Relaxed surfaces of CsAgHg2Si2Te6 (P-1)

Miller indices refer to the conventional cell with roughly a = 7.1 Å, b = 8.4 Å, c = 14.7 Å, alpha = 97.6°, beta = 86.4°, gamma = 81.6°. A slab's termination, or an adsorbate's site, needn't be the most stable one. Unless it was free, the lattice is the bulk crystal's, which may come from another functional.

A (010) slab (4 Ag, 4 Cs, 8 Hg, 8 Si and 24 Te atoms), relaxed in r2SCAN+rVV10:
48
Lattice="7.1455 0 0 -0.9136 14.6343 0 0 0 33.1079" pbc="T T F"
Cs 4.709 4.819 8.519
Te 6.462 1.542 9.97
Te 2.673 7.925 10.238
Te 6.347 10.033 10.341
Te 1.928 14.118 10.289
Si 1.425 1.332 11.252
Te 2.632 3.577 11.314
Si 0.527 8.198 11.441
Te 6.417 5.989 11.578
Ag 0.6 12.08 11.676
Hg 5.093 2.668 12.214
Hg 4.571 10.053 12.43
Hg 3.986 6.867 12.566
Hg 3.507 14.175 12.561
Ag 1.088 4.71 13.392
Si 0.957 0.809 13.509
Te 5.941 13.25 13.528
Si 0.974 8.775 13.689
Te 2.28 10.941 13.671
Te 6.675 2.648 14.471
Te 2.281 6.852 14.742
Te 3.066 0.721 14.784
Te 5.981 9.152 14.849
Cs 5.725 5.735 16.34
Cs 4.176 12.424 16.768
Te 0.603 2.803 18.324
Te 3.919 9.006 18.259
Te 0.474 11.306 18.366
Te 4.139 0.876 18.637
Te 0.475 7.217 19.437
Si 1.781 9.383 19.419
Si 2.712 2.715 19.599
Te 3.96 4.908 19.58
Ag 1.667 13.448 19.716
Hg 6.394 3.984 20.547
Hg 5.915 11.291 20.542
Hg 5.33 8.106 20.678
Hg 5.722 0.856 20.894
Ag 2.155 6.078 21.431
Te 3.484 12.17 21.53
Si 2.229 9.96 21.667
Te 0.123 14.581 21.794
Si 2.244 2.192 21.856
Te 0.827 4.04 22.819
Te 3.554 8.125 22.767
Te 0.082 10.233 22.87
Te 4.352 1.982 23.138
Cs 5.192 13.339 24.589

A (110) slab (4 Ag, 4 Cs, 8 Hg, 8 Si and 24 Te atoms), relaxed in r2SCAN+rVV10 with the first 12 atoms held:
48
Lattice="10.1639 0 0 -2.2237 14.4932 0 0 0 27.9812" pbc="T T F"
Si 1.535 6.709 11.937
Te 0.997 4.518 13.085
Te 1.44 8.704 13.511
Hg 8.871 8.39 13.746
Hg 0.189 1.081 13.883
Te 2.834 0.173 13.987
Te 4.615 13.378 13.994
Hg 7.261 12.47 14.098
Hg 8.742 5.161 14.235
Te 6.01 4.848 14.471
Te 6.453 9.033 14.896
Si 5.914 6.842 16.045
Te -1.628 13.306 8.238
Te 0.073 4.994 8.708
Hg -0.174 11.139 8.754
Te 1.263 8.884 8.954
Te 3.673 1.651 9.742
Hg 2.618 4.15 9.886
Si 0.004 7.042 10.17
Te 2.27 12.737 10.647
Si -1.444 13.724 10.698
Ag 0.101 3.155 10.783
Cs 6.653 3.765 10.769
Te 3.826 6.428 11.032
Te 7.935 7.375 11.191
Te 9.082 0.799 11.375
Cs 4.715 10.11 11.428
Ag 0.794 10.566 11.539
Si 0.68 14.443 11.474
Te 8.256 11.443 11.742
Te 9.357 2.108 16.239
Ag 6.655 2.985 16.442
Si 4.546 13.601 16.507
Cs 2.735 3.441 16.553
Te -1.633 12.752 16.607
Te -0.486 6.176 16.791
Te 3.623 7.123 16.95
Cs 0.796 9.786 17.212
Ag 7.348 10.396 17.198
Te 5.179 0.814 17.334
Si 6.67 14.32 17.283
Si 7.445 6.509 17.811
Hg 4.831 9.401 18.096
Te 3.776 11.9 18.239
Te 6.186 4.668 19.027
Hg 7.624 2.412 19.228
Te 7.376 8.557 19.273
Te 9.077 0.245 19.743

A (001) slab (2 Ag, 2 Cs, 4 Hg, 4 Si and 12 Te atoms), relaxed in r2SCAN+rVV10 with the first 8 atoms held:
24
Lattice="7.1455 0 0 1.223 8.26 0 0 0 30.3076" pbc="T T F"
Te 3.924 4.048 12.958
Hg 5.328 6.44 13.205
Te 7.833 6.987 14.275
Ag 2.346 4.867 15.124
Cs 4.719 1.66 15.682
Te 4.118 6.566 16.614
Te 1.091 3.181 16.989
Hg 6.445 5.259 17.294
Te 3.637 5.276 8.979
Ag 2.94 7.855 9.509
Hg 6.175 5.693 10.03
Te 7.388 8.221 10.271
Te 7.599 3.546 11.031
Si 2.406 5.032 11.216
Si 1.768 7.19 11.996
Te 2.591 0.373 12.192
Te 7.836 7.524 18.429
Si 2.819 6.315 18.762
Si 2.314 4.023 19.074
Te 4.453 2.79 19.298
Hg 5.826 5.008 20.511
Te 4.091 7.122 20.779
Te 1.073 3.886 21.274
Cs 6.379 0.402 21.835

A (1-10) slab (6 Ag, 6 Cs, 12 Hg, 12 Si and 36 Te atoms), relaxed in r2SCAN+rVV10 with the first 34 atoms held:
72
Lattice="11.7584 0 0 -0.8118 14.6403 0 0 0 32.2032" pbc="T T F"
Hg 7.54 2.558 12.945
Te 4.738 13.009 13.091
Te 10.056 7.982 13.157
Hg 6.939 9.985 13.276
Te 9.584 14.407 13.548
Te 4.861 2.417 13.689
Hg 7.506 6.839 13.96
Te 9.707 3.815 14.145
Te 4.389 8.842 14.08
Hg 6.905 14.266 14.292
Si 10.745 1.711 15.099
Te 1.412 2.015 15.478
Cs 3.75 5.44 15.528
Si 10.734 8.547 15.461
Te 0.451 10.618 15.49
Ag 10.132 12.509 15.535
Te 7.677 11.029 15.716
Te 0.095 6.522 16.487
Te 7.171 0.897 16.725
Ag 9.398 5.043 16.668
Te 7.321 6.934 16.713
Si 8.796 9.004 16.742
Cs 4.022 12.112 16.675
Si 9.597 1.2 17.104
Hg 0.867 3.286 17.912
Te 3.383 8.71 18.123
Te 9.823 13.737 18.058
Hg 0.266 10.713 18.243
Te 3.722 0.495 18.514
Te 9.947 3.145 18.656
Hg 0.833 7.567 18.927
Te 9.474 9.57 19.047
Te 3.034 4.543 19.112
Hg 1.044 0.354 19.258
Te 5.399 7.427 8.092
Te 4.566 13.584 8.566
Hg 4.714 4.97 8.775
Te 3.68 2.588 9.296
Si 5.514 0.965 10.044
Te 7.879 1.661 10.318
Te 2.116 9.674 10.35
Hg 2.644 12.371 10.374
Si 5.641 7.887 10.543
Cs 10.676 4.891 10.631
Te 7.229 9.882 10.562
Ag 5.573 12.048 10.611
Te 6.827 5.823 11.482
Ag 4.372 4.269 11.645
Cs 10.756 11.368 11.743
Te 1.342 14.485 11.732
Te 2.325 6.124 11.84
Si 3.629 8.233 11.78
Si 4.527 0.473 12.137
Si 4.056 2.439 20.066
Si 4.143 9.319 20.423
Te 5.447 11.428 20.363
Te 6.43 3.067 20.471
Cs 8.774 6.184 20.46
Ag 3.4 13.283 20.558
Te 0.945 11.729 20.721
Ag 2.199 5.504 21.592
Te 0.543 7.67 21.642
Cs 8.854 12.661 21.572
Si 2.131 9.665 21.661
Hg 5.128 5.181 21.829
Te 0.705 1.25 21.885
Te 5.656 7.878 21.853
Si 3.07 1.946 22.16
Te 4.903 0.324 22.907
Hg 3.058 12.582 23.428
Te 3.206 3.968 23.637
Te 2.373 10.125 24.111

A (01-2) slab (4 Ag, 4 Cs, 8 Hg, 8 Si and 24 Te atoms), relaxed in r2SCAN+rVV10 with the first 20 atoms held:
48
Lattice="7.1455 0 0 -3.3595 20.4527 0 0 0 28.9843" pbc="T T F"
Si 4.746 13.575 12.053
Si -0.236 3.674 12.479
Hg 1.818 15.902 12.475
Hg 3.395 5.447 12.786
Te -0.687 17.046 12.843
Te -0.378 12.409 12.875
Te 4.768 2.983 13.492
Ag -0.704 7.261 14.04
Te 3.221 14.039 13.994
Te 1.068 5.006 14.192
Te 3.027 18.406 14.792
Ag -2.346 16.151 14.944
Te 0.874 9.373 14.99
Te -0.672 20.429 15.493
Te 4.782 6.366 16.141
Te 4.473 11.003 16.109
Hg 0.7 17.964 16.198
Hg 2.278 7.51 16.509
Si -2.814 19.738 16.505
Si -0.651 9.837 16.931
Ag 4.161 14.377 8.821
Te 5.175 3.615 8.979
Te -0.305 15.197 9.066
Te 1.428 5.715 9.583
Te 3.281 16.757 10.187
Hg 2.835 3.289 10.346
Te 3.535 12.156 10.26
Si -0.705 5.021 10.61
Hg 0.996 13.273 10.625
Si -1.783 15.657 11.068
Cs 1.622 8.959 11.36
Te 5.199 7.099 11.52
Cs 1.346 20.293 11.5
Te 1.09 1.681 11.726
Te 6.365 1.278 17.258
Cs 2.749 3.118 17.484
Te -1.104 16.312 17.464
Cs 2.474 14.453 17.624
Si -1.267 7.755 17.916
Hg 3.099 10.139 18.359
Si -2.346 18.391 18.375
Hg 1.261 20.123 18.639
Te 0.56 11.255 18.724
Te 0.814 6.655 18.797
Te 2.668 17.697 19.402
Te 4.4 8.215 19.919
Te -1.079 19.796 20.005
Ag -0.066 9.034 20.163

A (100) slab (4 Ag, 4 Cs, 8 Hg, 8 Si and 24 Te atoms), relaxed in r2SCAN+rVV10 with the first 18 atoms held:
48
Lattice="8.3501 0 0 -1.9249 14.5359 0 0 0 29.6859" pbc="T T F"
Te 2.24 9.86 12.357
Te 3.766 1.343 12.638
Te 1.72 5.686 12.806
Te -1.465 12.644 13.085
Te 7.551 2.057 13.286
Te 6.381 8.4 13.529
Cs 5.305 4.866 14.192
Hg 1.772 2.39 14.3
Hg 0.447 9.728 14.452
Hg 0.767 6.571 15.234
Hg -0.557 13.909 15.386
Cs 4.26 11.433 15.494
Te 3.184 7.899 16.157
Te 2.014 14.242 16.4
Te 2.68 3.655 16.6
Te -0.506 10.613 16.88
Te 7.724 0.42 17.048
Te 7.325 6.439 17.329
Cs 3.16 10.775 8.58
Te 1.724 2.485 8.796
Te 2.382 7.218 9.241
Te 6.791 9.479 9.199
Te 0.857 13.561 9.331
Hg 0.748 4.954 9.364
Hg 6.631 12.169 9.701
Te 4.737 14.142 10.117
Te 6.382 5.815 10.18
Si 2.104 0.989 10.771
Si 7.217 7.973 11.199
Si 1.228 7.75 11.357
Ag 0.658 11.88 11.489
Si 0.062 0.262 11.745
Ag -0.444 4.24 11.797
Si 3.077 1.501 17.941
Ag 1.659 12.059 17.889
Ag 0.557 4.419 18.197
Si -0.013 8.549 18.329
Si 2.348 8.327 18.487
Si 1.036 0.774 18.915
Te 3.183 10.484 19.506
Te 4.828 2.157 19.569
Hg 2.934 4.13 19.985
Hg 0.467 11.345 20.322
Te 0.358 2.738 20.354
Te -1.167 9.082 20.445
Te 2.774 6.82 20.487
Te -0.51 13.814 20.89
Cs 6.405 5.524 21.106

A (1-20) slab (8 Ag, 8 Cs, 16 Hg, 16 Si and 48 Te atoms), relaxed in r2SCAN+rVV10 with the first 52 atoms held:
96
Lattice="14.6628 0 0 0.2057 17.5747 0 0 0 32.1226" pbc="T T F"
Hg 9.791 8.39 12.471
Te 3.477 5.821 12.62
Te 1.488 2.222 12.949
Te 12.933 10.39 12.867
Hg 6.619 7.821 13.016
Te 10.132 2.683 13.098
Cs 11.631 16.423 13.203
Si 1.32 4.669 13.274
Hg 14.068 7.909 13.387
Si 8.146 4.214 13.518
Te 2.35 10.665 13.571
Ag 12.135 4.559 13.697
Te 8.791 10.666 13.979
Te 6.062 2.959 14.218
Te 10.793 6.939 14.587
Te 8.27 16.807 14.826
Ag 4.721 5.339 15.108
Te 14.711 16.807 15.233
Si 8.709 5.684 15.287
Hg 2.787 1.989 15.417
Si 0.873 5.229 15.53
Cs 5.43 11.05 15.602
Te 6.724 7.215 15.707
Hg 10.236 2.077 15.788
Te 0.704 7.675 15.855
Te 4.128 17.083 15.938
Te 13.378 4.077 16.185
Hg 7.064 1.508 16.334
Te 2.139 13.484 16.267
Te 10.783 13.945 16.415
Cs 12.076 10.11 16.52
Si 1.971 15.931 16.592
Hg 14.513 1.596 16.705
Si 8.797 15.476 16.836
Te 2.795 4.352 16.889
Ag 12.785 15.821 17.015
Te 9.236 4.353 17.297
Te 6.713 14.221 17.536
Te 11.238 0.626 17.904
Te 8.715 10.494 18.143
Ag 5.372 16.6 18.426
Te 0.494 10.494 18.551
Si 9.36 16.945 18.605
Hg 3.438 13.251 18.735
Si 1.524 16.491 18.848
Cs 5.875 4.737 18.92
Te 7.169 0.902 19.025
Hg 10.887 13.339 19.106
Te 1.149 1.363 19.173
Te 4.574 10.77 19.256
Te 14.029 15.339 19.503
Hg 7.715 12.77 19.652
Te 7.311 11.525 8.003
Te 13.518 11.853 8.593
Hg 4.907 12.142 8.905
Cs 4.596 6.33 9.06
Te 1.468 8.844 9.462
Te 2.579 13.112 9.724
Te 9.657 8.9 9.793
Si 0.874 11.21 9.931
Ag 11.904 10.375 10.268
Si 7.819 10.578 10.272
Te 5.66 9.366 10.94
Hg 12.409 13.221 10.908
Te 9.762 13.913 11.078
Te 7.739 5.589 11.507
Ag 4.206 11.756 11.78
Te 14.061 5.546 11.893
Hg 2.405 8.329 12.045
Si 8.246 12.123 12.028
Si 0.421 11.539 12.228
Cs 5.083 17.088 12.327
Te 6.229 13.492 12.504
Te 14.593 13.956 12.552
Te 2.913 7.203 19.57
Te 11.277 7.668 19.619
Cs 12.424 4.072 19.796
Si 2.422 9.621 19.894
Si 9.26 9.037 20.094
Hg 0.439 12.83 20.078
Te 3.445 15.614 20.23
Ag 13.301 9.404 20.343
Te 9.767 15.571 20.615
Te 7.745 7.246 21.045
Hg 5.097 7.938 21.214
Te 11.846 11.793 21.182
Si 9.687 10.581 21.851
Ag 5.602 10.785 21.854
Si 1.97 9.949 22.191
Te 7.849 12.259 22.33
Te 0.265 8.048 22.398
Te 1.376 12.315 22.66
Cs 12.91 14.829 23.063
Hg 12.599 9.018 23.217
Te 3.988 9.306 23.529
Te 10.195 9.635 24.12

A (1-14) slab (8 Ag, 8 Cs, 16 Hg, 16 Si and 48 Te atoms), relaxed in r2SCAN+rVV10 with the first 40 atoms held:
96
Lattice="11.7584 0 0 2.363 23.0701 0 0 0 30.1972" pbc="T T F"
Hg 8.316 10.722 12.867
Si 13.097 19.414 13
Te 5.637 10.009 13.124
Hg 9.302 22.026 13.127
Si 11.521 8.437 13.233
Ag 5.047 2.201 13.297
Te 7.947 6.622 13.358
Cs 10.695 1.017 13.535
Cs 11.198 13.869 13.51
Te 2.188 8.264 13.687
Ag 5.088 12.686 13.748
Si 10.373 6.45 13.813
Te 4.498 4.877 13.922
Hg 3.196 15.931 13.918
Si 11.159 18.543 14.045
Hg 1.819 4.165 14.179
Te 5.746 17.204 14.494
Te 10.483 10.327 14.56
Te 2.814 20.441 14.798
Te 7.544 13.594 14.93
Te 10.04 20.456 15.267
Te 3.011 13.609 15.399
Te 4.738 0.653 15.637
Te 11.837 16.846 15.704
Hg 1.643 6.815 16.019
Si 6.424 15.507 16.152
Te 10.722 6.102 16.275
Hg 2.629 18.119 16.279
Si 4.848 4.53 16.385
Ag 12.495 21.364 16.449
Te 1.274 2.716 16.51
Cs 4.525 9.962 16.662
Cs 6.385 20.181 16.687
Te 7.273 4.357 16.839
Ag 10.174 8.779 16.9
Si 3.7 2.543 16.964
Te 9.584 0.97 17.074
Hg 8.281 12.024 17.07
Si 4.486 14.636 17.197
Hg 6.905 0.258 17.33
Te 5.202 1.947 8.172
Te 1.439 5.15 8.201
Te 8.622 21.235 8.784
Hg 2.89 3.127 9.081
Te 6.733 8.953 9.136
Te 11.636 14.071 9.636
Si 5.67 0.308 9.916
Te 2.934 10.171 9.932
Hg 2.108 12.766 10.215
Ag 12.031 6.245 10.326
Cs 6.278 17.867 10.499
Cs 4.13 6.517 10.555
Si 5.295 10.367 10.571
Te 11.169 8.821 10.772
Hg 9.968 19.929 10.755
Te 8.521 12.849 10.952
Ag 11.893 16.347 10.99
Hg 8.484 8.079 11.077
Si 6.106 12.472 11.14
Te 4.459 14.272 11.235
Te 12.484 21.09 11.291
Si 4.064 0.052 11.592
Te 7.226 1.303 11.725
Te 2.371 1.755 11.78
Te 2.482 17.527 11.781
Te 9.709 17.57 12.231
Te 11.419 4.589 12.475
Te 6.528 20.995 12.762
Te 11.056 13.055 17.435
Te 3.802 6.391 17.722
Te 7.875 16.48 17.967
Te 1.091 9.225 18.417
Te 3.343 16.522 18.416
Te 7.995 9.677 18.472
Si 11.156 10.928 18.605
Te 5.099 12.96 18.906
Te 13.125 19.778 18.962
Hg 6.737 2.901 19.12
Si 11.477 21.577 19.057
Ag 5.69 17.703 19.207
Te 9.063 21.201 19.245
Te 4.051 2.158 19.425
Hg 7.616 14.12 19.442
Si 9.925 0.612 19.626
Cs 11.091 4.463 19.643
Cs 11.306 16.183 19.698
Ag 3.189 4.735 19.871
Hg 3.716 21.284 19.982
Te 0.528 0.809 20.265
Si 9.55 10.672 20.281
Te 5.948 19.979 20.561
Te 8.487 2.026 21.061
Hg 12.331 7.852 21.116
Te 8.961 12.814 21.413
Te 2.023 5.829 21.996
Te 10.019 9.033 22.025

A (1-14) slab (12 Ag, 12 Cs, 24 Hg, 24 Si and 72 Te atoms), relaxed in r2SCAN+rVV10 with the first 40 atoms held:
144
Lattice="11.7584 0 0 2.363 23.0701 0 0 0 36.5008" pbc="T T F"
Hg 1.643 6.815 16.019
Si 6.424 15.507 16.152
Te 10.722 6.102 16.275
Hg 2.629 18.119 16.279
Si 4.848 4.53 16.385
Ag 12.495 21.364 16.449
Te 1.274 2.716 16.51
Cs 4.525 9.962 16.662
Cs 6.385 20.181 16.687
Te 7.273 4.357 16.839
Ag 10.174 8.779 16.9
Si 3.7 2.543 16.964
Te 9.584 0.97 17.074
Hg 8.281 12.024 17.07
Si 4.486 14.636 17.197
Hg 6.905 0.258 17.33
Te 10.831 13.297 17.645
Te 3.81 6.42 17.712
Te 7.899 16.534 17.95
Te 12.629 9.687 18.082
Te 3.367 16.549 18.419
Te 8.097 9.702 18.551
Te 12.186 19.816 18.789
Te 5.165 12.939 18.855
Hg 6.728 2.908 19.171
Si 11.51 11.6 19.304
Te 4.049 2.196 19.427
Hg 7.715 14.212 19.431
Si 9.933 0.623 19.536
Ag 5.822 17.457 19.601
Te 8.723 21.879 19.662
Cs 9.611 6.056 19.814
Cs 11.471 16.274 19.839
Te 0.601 0.451 19.991
Ag 3.501 4.872 20.052
Si 11.148 21.706 20.116
Hg 1.608 8.117 20.222
Te 5.274 20.134 20.225
Si 9.572 10.729 20.349
Hg 2.595 19.421 20.482
Te 1.747 5.222 8.291
Te 5.632 2.307 8.483
Te 9.11 21.52 8.744
Te 6.851 9.05 9.077
Hg 3.111 3.171 9.258
Te 11.659 14.114 9.599
Te 3.012 10.088 9.922
Si 6 0.445 10.017
Hg 2.003 12.595 10.103
Ag 12.18 6.213 10.371
Si 5.38 10.404 10.54
Cs 4.444 6.531 10.629
Cs 6.298 17.652 10.583
Te 11.217 8.794 10.709
Te 8.514 13.006 10.869
Hg 9.624 19.908 10.864
Ag 11.984 16.354 11.003
Hg 8.515 8.104 11.058
Si 6.099 12.554 11.052
Te 4.36 14.283 11.092
Te 12.324 21.162 11.444
Te 2.433 1.503 11.636
Si 6.694 23.032 11.57
Te 2.498 17.643 11.8
Te 7.342 1.428 12.019
Te 9.774 17.533 12.273
Te 11.41 4.567 12.467
Te 6.919 20.887 12.666
Hg 8.514 10.887 12.756
Ag 4.822 2.007 13.129
Te 5.784 10.07 13.078
Si 13.091 19.486 13.079
Si 11.543 8.416 13.158
Te 7.951 6.644 13.323
Hg 9.977 22.085 13.28
Ag 5.129 12.82 13.462
Cs 11.344 13.79 13.475
Cs 11.011 1.002 13.662
Te 2.21 8.268 13.705
Si 10.383 6.45 13.803
Te 4.534 4.713 13.893
Hg 3.26 15.988 13.891
Hg 1.82 4.133 14.143
Si 11.194 18.529 14.12
Te 10.538 10.306 14.536
Te 5.793 17.231 14.503
Te 7.553 13.618 14.914
Te 2.844 20.466 14.868
Te 3.094 13.613 15.329
Te 10.033 20.37 15.389
Te 4.7 0.638 15.65
Te 11.892 16.778 15.708
Te 4.104 9.459 20.793
Te 8.933 2.528 20.851
Te 5.963 5.866 21.112
Te 12.902 12.623 21.172
Te 1.394 5.77 21.633
Te 8.443 12.619 21.587
Te 10.203 9.006 21.998
Te 5.458 15.93 21.965
Si 4.802 7.707 22.381
Hg 2.418 22.103 22.358
Hg 12.736 10.248 22.609
Te 11.462 21.523 22.608
Si 5.613 19.787 22.698
Cs 2.622 2.164 22.839
Te 2.028 17.968 22.795
Cs 4.652 12.446 23.026
Ag 10.867 13.416 23.039
Hg 6.019 4.151 23.221
Te 8.044 19.593 23.178
Si 4.453 17.82 23.343
Ag 8.811 1.159 23.372
Si 2.905 6.751 23.422
Te 10.212 16.166 23.422
Hg 7.482 15.349 23.745
Te 9.077 5.349 23.835
Te 4.586 21.669 24.033
Te 6.222 8.703 24.228
Te 6.291 1.738 24.482
Te 1.739 8.593 24.701
Te 11.2 1.663 24.864
Si 9.302 3.204 24.931
Te 3.672 5.074 25.057
Te 11.635 11.953 25.409
Si 9.897 13.682 25.449
Hg 7.481 18.132 25.443
Ag 4.012 9.882 25.498
Hg 6.372 6.328 25.637
Te 7.482 13.23 25.632
Te 4.779 17.443 25.791
Cs 9.698 8.584 25.918
Cs 11.552 19.706 25.872
Si 10.616 15.832 25.961
Ag 3.815 20.023 26.129
Hg 2.234 13.641 26.398
Si 7.633 2.721 26.483
Te 12.984 16.148 26.579
Te 4.337 12.122 26.902
Hg 12.885 23.065 27.243
Te 9.145 17.186 27.424
Te 6.886 4.716 27.756
Te 8.001 0.859 28.018
Te 2.491 21.014 28.209

A (104) slab (8 Ag, 8 Cs, 16 Hg, 16 Si and 48 Te atoms), relaxed in r2SCAN+rVV10 with the first 34 atoms held:
96
Lattice="8.3501 0 0 2.239 30.698 0 0 0 29.8488" pbc="T T F"
Hg 7.151 3.751 12.758
Hg 3.733 18.988 12.883
Si 8.678 29.679 13.103
Ag 5.158 7.054 13.166
Si 5.591 14.781 13.163
Ag 3.675 22.72 13.347
Si 0.154 0.095 13.41
Si 3.241 14.993 13.351
Hg 5.099 10.785 13.631
Hg 10.032 26.023 13.756
Te 3.307 8.81 14.341
Te 4.253 25.224 14.464
Te 4.08 29.327 14.473
Te 2.363 13.076 14.633
Te 2.78 17.111 14.659
Te 8.059 2.142 14.832
Cs 7.545 18.708 14.861
Cs 2.334 4.833 14.988
Te 1.82 21.4 15.016
Te 7.099 6.431 15.19
Te 7.516 10.466 15.216
Te 8.038 24.913 15.376
Te 7.865 29.015 15.385
Te 6.572 14.731 15.508
Hg 2.086 28.216 16.093
Hg 4.779 12.756 16.218
Si 9.724 23.447 16.438
Ag 6.204 0.822 16.502
Si 6.638 8.548 16.498
Si 4.287 8.761 16.686
Ag 4.721 16.487 16.682
Si 3.44 24.56 16.746
Hg 6.146 4.553 16.966
Hg 2.728 19.791 17.091
Cs 3.505 0.12 8.409
Te 6.042 3.224 8.37
Te 3.337 6.179 8.472
Te 2.767 11.237 8.481
Te 4.855 18.939 8.513
Te 5.736 22.783 8.551
Hg 3.679 8.829 9.019
Hg 4.118 24.881 9.434
Te 5.096 27.364 9.506
Si 5.114 5.082 9.747
Si 4.764 20.973 9.892
Ag 3.758 12.889 10.324
Hg 4.05 17.05 10.302
Hg 6.685 1.585 10.477
Si 6.654 6.461 10.841
Si 2.657 21.424 10.81
Ag 3.258 28.738 10.865
Te 6.095 8.805 10.983
Te 2.234 15.132 11.049
Te 1.998 23.764 11.008
Te 0.939 0.849 11.142
Te 9.629 19.523 11.332
Te 0.499 5.495 11.355
Te 9.194 27.662 11.67
Cs 1.059 10.671 11.801
Te 6.03 12.677 11.84
Cs 6.803 24.707 11.78
Te 6.469 16.691 11.875
Te 4.73 0.458 12.113
Te 4.453 4.427 12.129
Te 5.635 20.944 12.346
Te 4.244 2.597 17.502
Te 5.426 19.115 17.719
Te 5.148 23.083 17.736
Te 3.41 6.85 17.974
Te 3.849 10.865 18.008
Cs 8.82 12.871 18.048
Cs 5.315 29.533 18.069
Te 2.924 26.578 18.178
Te 8.6 4.019 18.516
Te 9.38 18.046 18.494
Te 8.94 22.693 18.707
Te 7.645 8.409 18.8
Te 10.12 30.476 18.841
Te 3.783 14.737 18.866
Si 7.222 2.117 19.039
Si 3.225 17.081 19.008
Ag 8.86 25.501 18.984
Hg 3.194 21.956 19.371
Hg 5.829 6.492 19.547
Ag 6.121 10.653 19.524
Si 5.115 2.569 19.957
Si 4.765 18.46 20.102
Te 7.022 26.875 20.343
Hg 8 29.359 20.415
Hg 6.2 14.713 20.83
Te 4.142 0.759 21.298
Te 5.024 4.602 21.335
Te 7.112 12.304 21.368
Te 6.542 17.363 21.377
Cs 6.374 23.422 21.44
Te 3.837 20.318 21.479

A (12-4) slab (8 Ag, 8 Cs, 16 Hg, 16 Si and 48 Te atoms), relaxed in r2SCAN+rVV10 with the first 40 atoms held:
96
Lattice="15.4597 0 0 4.8747 20.1454 0 0 0 28.0976" pbc="T T F"
Cs 14.017 1.454 11.737
Si 14.806 17.367 11.796
Te 15.461 14.95 12.238
Ag 5.881 12.413 12.295
Te 4.848 0.778 12.379
Hg 15.357 5.508 12.367
Si 11.999 7.135 12.396
Hg 18.085 15.725 12.6
Hg 7.513 0.194 12.753
Si 13.6 8.785 12.957
Hg 10.241 10.411 12.985
Te 5.291 15.141 12.973
Te 10.138 0.969 13.115
Ag 4.257 3.507 13.058
Te 8.416 12.432 13.536
Cs 11.581 14.465 13.615
Te 18.121 18.448 13.622
Si 15.667 18.697 13.556
Te 6.916 8.035 13.68
Te 4.11 10.96 13.909
Te 15.448 7.612 14.188
Te 12.642 10.537 14.417
Te 1.437 0.125 14.476
Cs 7.977 4.107 14.482
Si 8.766 20.02 14.542
Te 11.142 6.141 14.561
Ag 15.301 15.066 15.04
Te 9.42 17.604 14.983
Te 14.267 3.432 15.124
Hg 9.317 8.161 15.113
Si 5.958 9.788 15.141
Hg 12.045 18.379 15.345
Hg 1.473 2.847 15.498
Si 7.56 11.438 15.702
Hg 4.201 13.064 15.73
Te 14.711 17.794 15.718
Ag 13.677 6.16 15.803
Te 4.097 3.622 15.86
Si 4.752 1.205 16.301
Cs 5.541 17.118 16.36
Te 16.338 5.579 8.197
Te 3.594 2.535 8.273
Te 8.041 1.172 8.411
Cs 9.901 19.03 8.866
Te 18.49 14.864 9.097
Hg 6.181 2.77 9.441
Si 2.505 4.309 9.537
Te 6.442 12.34 9.488
Te 15.729 18.213 9.602
Si 5.279 14.487 9.826
Hg 15.995 7.549 10.037
Te 11.642 12.96 10.041
Hg 9.013 13.296 10.065
Hg 18.372 17.811 10.1
Te 5.547 18.497 10.218
Ag 11.725 10.332 10.388
Ag 9.515 0.474 10.492
Cs 17.938 11.378 10.508
Te 14.518 9.747 10.791
Te 13.012 5.408 10.919
Si 3.873 5.612 10.898
Si 6.347 16.254 10.91
Te 10.128 8.253 11.145
Te 8.759 16.078 11.05
Te 6.165 4.863 11.321
Te 3.083 7.713 11.731
Te 12.351 17.6 11.761
Te 1.699 3.448 11.851
Te 17.859 15.124 16.247
Te 7.207 0.973 16.337
Te 16.475 10.859 16.367
Te 13.393 13.709 16.777
Te 10.799 2.494 17.048
Te 9.43 10.319 16.953
Si 13.211 2.319 17.188
Si 15.685 12.961 17.2
Te 6.546 13.164 17.178
Te 5.04 8.825 17.307
Cs 17.08 7.194 17.589
Ag 10.044 18.098 17.606
Ag 7.833 8.241 17.71
Te 14.012 0.075 17.88
Hg 1.187 0.761 17.997
Hg 10.545 5.277 18.033
Te 7.916 5.612 18.056
Hg 3.563 11.023 18.061
Si 14.279 4.085 18.271
Te 3.83 0.36 18.496
Te 13.116 6.232 18.609
Si 17.053 14.264 18.56
Hg 13.377 15.802 18.656
Te 1.068 3.709 19.001
Cs 14.532 19.688 19.231
Te 11.517 17.4 19.687
Te 15.964 16.037 19.824
Te 3.22 12.994 19.9
